Relaxed surfaces of CdScSn (I4/mmm)

Miller indices refer to the conventional cell with roughly a = 4.2 Å, c = 15.6 Å. A slab's termination, or an adsorbate's site, needn't be the most stable one. Unless it was free, the lattice is the bulk crystal's, which may come from another functional.

A (211) slab (12 Cd, 12 Sc and 12 Sn atoms), relaxed in r2SCAN+rVV10 with the first 14 atoms held:
36
Lattice="8.1898 0 0 -3.2443 8.8341 0 0 0 25.8061" pbc="T T F"
Sc 2.646 6.987 10.884
Cd 6.568 3.414 11.186
Sc -0.945 8.676 11.488
Sn 5.015 0.839 11.845
Cd 5.486 6.025 12.12
Sn 1.012 2.377 12.395
Sc 3.728 3.374 12.752
Cd 4.405 8.635 13.054
Sc 0.136 5.063 13.356
Sn 2.852 6.06 13.713
Cd 6.568 2.412 13.988
Sn -1.151 7.598 14.263
Sc 1.565 8.595 14.62
Cd 5.486 5.022 14.922
Cd -0.612 1.95 7.663
Sn 2.95 8.242 8.011
Sc 0.238 7.286 8.11
Cd -1.503 4.511 8.333
Sn 2.006 0.862 8.456
Cd 5.439 7.09 8.967
Sc 4.756 1.767 9.129
Sc 1.273 3.444 9.71
Sn 4.027 4.542 9.795
Cd 7.675 0.718 10.323
Sn -0.052 5.958 10.583
Sc 1.161 1.412 15.248
Sn 3.871 2.446 15.45
Cd 4.397 7.457 16.112
Sn -0.194 3.9 16.308
Sc 2.562 4.953 16.394
Sc -0.882 6.725 16.993
Cd 6.586 1.327 17.069
Sn 1.839 7.591 17.534
Cd 5.27 3.995 17.72
Sn 0.908 0.266 18.02
Sc 3.594 1.176 17.958

A (116) slab (12 Cd, 12 Sc and 12 Sn atoms), relaxed in r2SCAN+rVV10:
36
Lattice="5.952 0 0 0 11.7441 0 0 0 26.3857" pbc="T T F"
Sn 2.976 3.726 7.478
Sc 0 3.398 7.694
Cd 1.464 6.137 8.357
Cd 4.488 6.137 8.357
Sn 0 8.655 8.754
Sn 0 1.043 9.321
Sc 2.976 8.707 9.434
Sc 2.976 1.261 9.451
Cd 1.477 3.822 10.336
Cd 4.475 3.822 10.336
Sn 2.976 6.353 11.085
Sc 0 6.576 11.222
Sc 0 10.465 11.186
Sn 2.976 10.783 11.421
Cd 1.456 1.556 12.232
Cd 4.496 1.556 12.232
Sn 0 4.149 13.007
Sc 2.976 4.233 13.184
Sc 2.976 8.375 13.201
Sn 0 8.46 13.379
Cd 1.456 11.053 14.153
Cd 4.496 11.053 14.153
Sn 2.976 1.825 14.965
Sc 0 2.144 15.199
Sc 0 6.032 15.164
Sn 2.976 6.256 15.301
Cd 1.477 8.787 16.05
Cd 4.475 8.787 16.05
Sc 2.976 11.347 16.935
Sc 2.976 3.902 16.952
Sn 0 11.566 17.064
Sn 0 3.954 17.631
Cd 1.464 6.471 18.029
Cd 4.488 6.471 18.029
Sc 0 9.21 18.692
Sn 2.976 8.882 18.907

A (310) slab (16 Cd, 16 Sc and 16 Sn atoms), relaxed in r2SCAN+rVV10 with the first 18 atoms held:
48
Lattice="10.1242 0 0 1.3762 10.0302 0 0 0 24.8818" pbc="T T F"
Sc 6.515 0.384 10.777
Sc 10.234 3.628 10.777
Sn 2.307 5.544 10.777
Sn 5.694 8.498 10.777
Cd 9.687 0.502 11.443
Cd 5.313 5.517 11.443
Sc 2.735 0.619 12.108
Sn 4.932 2.535 12.108
Sn 8.318 5.489 12.108
Sc 10.515 7.405 12.108
Cd 7.937 2.508 12.774
Cd 3.563 7.523 12.774
Sn 0.819 2.48 13.439
Sc 3.016 4.396 13.439
Sc 6.735 7.64 13.439
Sn 8.932 9.556 13.439
Cd 6.188 4.514 14.105
Cd 1.814 9.529 14.105
Cd 2.138 9.157 7.584
Cd 6.078 4.639 7.707
Sn 5.824 1.735 7.986
Sn 8.99 4.496 7.986
Sc 1.072 6.366 8.363
Sc 5.047 9.833 8.363
Cd 8.745 1.582 8.599
Cd 4.31 6.666 8.594
Sn 1.565 1.545 9.219
Sn 9.757 8.689 9.219
Sc 3.878 3.374 9.542
Sc 7.631 6.647 9.542
Cd 7.109 3.457 10.172
Cd 2.662 8.556 10.306
Sc 5.628 1.368 14.739
Sc 9.38 4.641 14.739
Sn 1.458 6.569 14.715
Sn 4.795 9.478 14.715
Cd 4.519 6.426 15.59
Sc 2.018 1.69 15.915
Sc 9.551 8.261 15.915
Sn 4.245 3.542 16.262
Sn 7.414 6.306 16.262
Cd 7.308 3.229 16.643
Cd 2.762 8.441 16.855
Sc 2.135 5.26 17.136
Sc 5.999 8.63 17.136
Cd 9.622 0.576 17.183
Sn 6.796 0.436 17.334
Sn 10.144 3.357 17.334

A (314) slab (36 Cd, 36 Sc and 36 Sn atoms), relaxed in r2SCAN+rVV10:
108
Lattice="13.3091 0 0 -2.6618 16.1618 0 0 0 26.2097" pbc="T T F"
Sn 2.17 5.751 7.546
Sn 1.517 13.932 7.471
Cd 6.103 15.629 7.468
Cd -0.478 16.145 7.711
Sc 8.081 13.334 8.083
Sc 9.83 5.144 8.201
Sn 9.52 2.315 8.413
Sn -0.805 6.042 8.412
Sn 8.161 10.439 8.433
Cd 4.933 0.311 8.521
Sn 10.767 14.183 8.578
Cd 11.458 0.21 8.706
Cd 3.067 8.302 8.71
Cd 10.154 8.339 8.71
Sc 1.454 11.33 8.729
Sc 2.663 3.057 8.778
Sc 4.854 5.746 9.017
Sc 4.006 13.865 9.083
Cd 6.008 8.692 9.429
Sn 5.43 2.957 9.639
Sn 4.134 10.97 9.633
Cd -0.444 8.768 9.71
Sn 7.832 6.408 9.778
Cd 7.431 0.7 9.889
Sc 10.571 11.438 9.855
Cd 0.645 0.814 9.958
Sc 11.953 3.343 9.958
Sc 0.026 14.29 10.2
Sn 6.662 14.438 10.284
Sc 1.409 6.192 10.402
Sc 8.067 3.685 10.933
Sc 6.732 11.643 10.936
Cd 8.585 9.139 11.124
Sn -0.064 11.531 11.096
Cd 3.367 1.131 11.249
Cd 9.979 1.166 11.249
Sn 1.279 3.443 11.249
Sc 10.689 6.591 11.248
Cd 1.998 9.248 11.272
Sc 9.389 14.705 11.387
Sn 2.65 14.977 11.419
Sn 4.014 6.902 11.471
Sc 4.04 4.068 12.225
Sc 2.67 12.162 12.222
Cd 4.741 9.626 12.311
Cd 11.282 9.576 12.349
Cd 6.08 1.562 12.414
Sn 9.283 11.968 12.404
Sn 10.584 3.95 12.476
Cd 12.622 1.563 12.567
Sc 6.735 7.015 12.559
Sn -0.062 7.328 12.649
Sn -1.322 15.423 12.621
Sc 5.323 15.131 12.722
Sc -1.33 12.619 13.488
Sn 6.716 4.26 13.561
Cd 7.341 10.025 13.643
Sn 5.315 12.327 13.589
Sc -0.08 4.573 13.651
Sn 9.379 7.638 13.733
Cd 0.575 10.026 13.796
Sn 8.019 15.782 13.805
Cd 1.914 1.962 13.898
Cd 8.681 2.012 13.86
Sc 2.615 7.52 13.985
Sc 1.323 15.588 13.988
Sn 2.64 4.686 14.739
Sn 1.343 12.773 14.79
Sc 7.913 13.045 14.822
Cd 4.657 2.34 14.937
Sc 9.274 4.997 14.962
Sn 5.376 8.145 14.961
Cd 9.985 10.422 14.961
Cd 3.288 10.457 14.96
Sn 6.719 0.057 15.114
Cd 11.378 2.45 15.086
Sc 11.897 7.903 15.277
Sc 10.569 16.107 15.274
Sc 5.246 5.396 15.807
Sn 10.64 13.312 15.926
Sc 3.967 13.46 16.01
Sc 8.011 8.246 16.252
Cd 6.01 10.774 16.252
Cd -0.777 10.888 16.321
Sc 9.393 0.15 16.355
Sn 12.131 5.18 16.432
Cd 7.098 2.82 16.5
Sn 2.52 0.618 16.576
Sn 1.224 8.631 16.571
Cd 0.647 2.896 16.781
Sc -0.013 13.885 17.127
Sc 1.801 5.842 17.193
Sc 3.992 8.531 17.432
Sc 5.2 0.258 17.481
Cd 9.81 3.249 17.499
Cd 3.587 3.286 17.5
Cd 8.506 11.378 17.504
Sn 6.535 13.567 17.631
Cd 1.722 11.277 17.689
Sn 11.803 1.149 17.777
Sn 7.46 5.546 17.797
Sn 10.444 9.273 17.797
Sc 10.133 6.444 18.009
Sc 9.221 14.416 18.127
Cd 4.47 11.604 18.499
Sn 4.484 5.837 18.663
Cd 11.199 12.121 18.742
Sn 2.476 13.818 18.739

A (314) slab (18 Cd, 18 Sc and 18 Sn atoms), relaxed in r2SCAN+rVV10 with the first 19 atoms held:
54
Lattice="8.1898 0 0 2.1628 13.1322 0 0 0 27.2818" pbc="T T F"
Sc 2.299 2.319 11.404
Sc 5.891 8.472 12.292
Sn 5.015 1.872 12.365
Cd 7.649 3.461 12.477
Cd 8.73 10.027 12.477
Sn 2.093 5.051 12.588
Sc 3.38 11.583 12.661
Sc 4.809 4.603 13.549
Sn 6.096 11.135 13.621
Cd 7.649 6.159 13.733
Cd 8.73 12.725 13.733
Sn 1.012 1.182 13.845
Sc 2.299 7.714 13.918
Sc 3.728 0.735 14.805
Sn 5.015 7.267 14.878
Cd 6.568 2.29 14.99
Cd 7.649 8.857 14.99
Sn 2.093 10.446 15.102
Sc 1.218 3.846 15.174
Cd 3.014 12.353 7.456
Sc 3.441 0.901 8.064
Sn 6.312 0.472 8.415
Cd 0.529 2.05 8.63
Sn 2.972 3.702 8.611
Cd 1.848 8.539 8.649
Sc 4.472 10.127 9.128
Sc 5.649 3.071 9.85
Sn 7.296 9.573 9.774
Cd 9.725 11.24 9.782
Cd 8.689 4.685 9.887
Sc 3.347 6.2 10.183
Sn 4.28 12.809 10.234
Sn 6.146 5.773 10.936
Sc 7.01 12.36 11.031
Cd 8.697 7.347 11.108
Cd 7.612 0.789 11.172
Sn 3.204 8.897 11.425
Sc 4.763 9.974 16.061
Sn 3.993 3.468 16.179
Cd 7.682 11.518 16.23
Cd 6.561 4.945 16.356
Sc 2.279 13.072 16.445
Sn 9.091 6.506 16.549
Sc 3.688 6.199 17.15
Sn 5.112 12.616 17.447
Cd 6.577 7.634 17.516
Cd 5.491 1.059 17.598
Sc 9.611 9.214 17.587
Sn 7.805 2.741 17.725
Sc 2.357 2.151 17.987
Cd 6.558 10.249 18.742
Sn 4.153 8.483 18.919
Sn 8.907 11.819 18.993
Sc 3.483 11.2 19.209

A (100) slab (10 Cd, 10 Sc and 10 Sn atoms), relaxed in r2SCAN+rVV10:
30
Lattice="4.2087 0 0 0 15.2598 0 0 0 23.3174" pbc="T T F"
Cd 2.104 0 7.309
Sn 0 2.124 7.303
Cd 2.104 7.63 7.322
Sn 0 13.136 7.303
Sc 0 5.1 7.655
Sc 0 10.16 7.655
Cd 0 0 9.496
Sc 2.104 2.439 9.544
Cd 0 7.63 9.529
Sc 2.104 12.821 9.544
Sn 2.104 5.366 9.573
Sn 2.104 9.894 9.573
Cd 2.104 0 11.659
Sn 0 2.222 11.659
Sc 0 5.132 11.659
Cd 2.104 7.63 11.659
Sc 0 10.128 11.659
Sn 0 13.037 11.659
Sn 2.104 5.366 13.745
Sn 2.104 9.894 13.745
Cd 0 0 13.821
Sc 2.104 2.439 13.774
Cd 0 7.63 13.788
Sc 2.104 12.821 13.774
Sc 0 5.1 15.663
Sc 0 10.16 15.663
Cd 2.104 0 16.009
Sn 0 2.124 16.015
Cd 2.104 7.63 15.995
Sn 0 13.136 16.015

A (310) slab (16 Cd, 16 Sc and 16 Sn atoms), relaxed in r2SCAN+rVV10 with the first 14 atoms held:
48
Lattice="10.1242 0 0 1.3762 10.0302 0 0 0 25.5473" pbc="T T F"
Cd 7.937 2.508 11.443
Cd 3.563 7.523 11.443
Sn 0.819 2.48 12.108
Sc 3.016 4.396 12.108
Sc 6.735 7.64 12.108
Sn 8.932 9.556 12.108
Cd 6.188 4.514 12.774
Cd 1.814 9.529 12.774
Sc 5.64 1.387 13.439
Sc 9.359 4.631 13.439
Sn 1.432 6.547 13.439
Sn 4.819 9.501 13.439
Cd 8.812 1.505 14.105
Cd 4.438 6.52 14.105
Cd 8.699 1.634 7.728
Sn 1.501 1.463 7.978
Sn 9.847 8.742 7.978
Sc 3.686 3.344 8.432
Sc 7.686 6.833 8.432
Cd 6.945 3.645 8.64
Cd 2.657 8.562 8.594
Sn 2.293 5.684 9.265
Sn 5.558 8.531 9.265
Sc 6.495 0.326 9.557
Sc 10.294 3.64 9.557
Cd 5.229 5.613 9.896
Cd 9.748 0.431 10.167
Sc 2.733 0.639 10.74
Sc 10.495 7.41 10.74
Sn 4.982 2.519 10.803
Sn 8.327 5.437 10.803
Sc 1.881 1.601 14.769
Sn 4.031 3.587 14.759
Sn 7.399 6.525 14.759
Sc 9.658 8.384 14.769
Cd 7.065 3.508 15.254
Cd 2.805 8.392 15.692
Sc 2.101 5.418 16.039
Sc 5.847 8.685 16.039
Sn 6.8 0.466 16.285
Sn 10.114 3.357 16.285
Cd 9.749 0.43 16.934
Cd 5.31 5.52 16.926
Sc 4.73 2.285 17.201
Sc 8.593 5.655 17.201
Sn 2.531 0.436 17.46
Sn 10.725 7.582 17.46
Cd 7.655 2.831 17.956

A (310) slab (16 Cd, 16 Sc and 16 Sn atoms), relaxed in r2SCAN+rVV10 with the first 16 atoms held:
48
Lattice="10.1242 0 0 1.3762 10.0302 0 0 0 25.5473" pbc="T T F"
Sn 0.819 2.48 11.443
Sc 3.016 4.396 11.443
Sc 6.735 7.64 11.443
Sn 8.932 9.556 11.443
Cd 6.188 4.514 12.108
Cd 1.814 9.529 12.108
Sc 5.64 1.387 12.774
Sc 9.359 4.631 12.774
Sn 1.432 6.547 12.774
Sn 4.819 9.501 12.774
Cd 8.812 1.505 13.439
Cd 4.438 6.52 13.439
Sc 1.86 1.622 14.105
Sn 4.057 3.538 14.105
Sn 7.444 6.492 14.105
Sc 9.641 8.408 14.105
Sn 10.037 8.824 7.381
Sc 7.867 6.953 7.843
Cd 7.317 3.58 8.066
Cd 2.685 8.573 8.151
Sn 5.574 8.555 8.558
Sn 2.377 5.659 8.657
Sc 6.539 0.33 8.888
Sc 10.248 3.858 8.999
Cd 5.245 5.587 9.213
Cd 9.692 0.686 9.317
Sn 4.955 2.647 9.894
Sc 10.521 7.453 10.132
Sc 2.84 0.613 10.203
Sn 8.324 5.551 10.245
Cd 7.892 2.497 10.793
Cd 3.576 7.497 10.776
Cd 7.108 3.521 14.754
Cd 2.675 8.551 14.771
Sn 6.675 0.468 15.302
Sc 2.035 5.405 15.344
Sc 5.855 8.595 15.416
Sn 10.044 3.371 15.653
Cd 5.307 5.333 16.23
Cd 9.754 0.431 16.334
Sc 4.751 2.16 16.548
Sc 8.46 5.688 16.659
Sn 2.498 0.359 16.89
Sn 10.801 7.494 16.989
Cd 3.567 7.475 17.397
Cd 7.683 2.438 17.482
Sc 8.509 9.096 17.704
Sn 6.339 7.225 18.166

A (316) slab (18 Cd, 18 Sc and 18 Sn atoms), relaxed in r2SCAN+rVV10:
54
Lattice="10.1242 0 0 -3.1258 11.3205 0 0 0 25.7877" pbc="T T F"
Sn -1.858 10.06 7.468
Sc 5.639 4.993 8.11
Cd 9.636 0.943 8.21
Sn 6.292 7.749 8.209
Cd 3.002 6.968 8.372
Sn 7.779 3.187 8.629
Sc 2.509 1.116 8.935
Sc 0.52 9.093 8.986
Cd 0.433 3.662 9.243
Cd 4.096 9.489 9.255
Sn 3.309 4.076 9.453
Sn 5.063 0.136 9.866
Sc 8.057 5.899 10.093
Sc 7.106 9.808 10.218
Cd 1.105 6.236 10.356
Cd 7.896 0.68 10.529
Sc 5.606 2.892 11.012
Sc 4.628 6.613 11.023
Sn 0.749 1.153 11.182
Sn -0.858 8.271 11.358
Cd 8.732 3.226 11.648
Cd 2.206 8.843 11.656
Sc 1.92 3.618 12.179
Sc -0.051 11.025 12.235
Sn 5.126 9.285 12.304
Sn 6.634 5.215 12.596
Cd 6.188 0.087 12.894
Cd -0.437 5.747 12.894
Sn 2.616 6.279 13.192
Sn 4.124 2.209 13.483
Sc 9.3 0.469 13.552
Sc 7.33 7.875 13.609
Cd 7.044 2.651 14.132
Cd 0.517 8.268 14.14
Sn -0.017 3.222 14.43
Sn -1.624 10.341 14.606
Sc 4.621 4.881 14.765
Sc 3.643 8.601 14.776
Cd 1.353 10.814 15.259
Cd 8.144 5.258 15.432
Sc 2.143 1.686 15.57
Sc 1.192 5.594 15.695
Sn 7.312 0.037 15.921
Sn 5.941 7.418 16.335
Cd 5.154 2.004 16.533
Cd -1.307 7.832 16.544
Sc 8.73 2.4 16.801
Sc 6.74 10.378 16.853
Sn 1.471 8.307 17.159
Cd 6.247 4.525 17.415
Sn 2.957 3.744 17.579
Cd -0.387 10.551 17.578
Sc 3.61 6.5 17.678
Sn 0.984 1.434 18.32
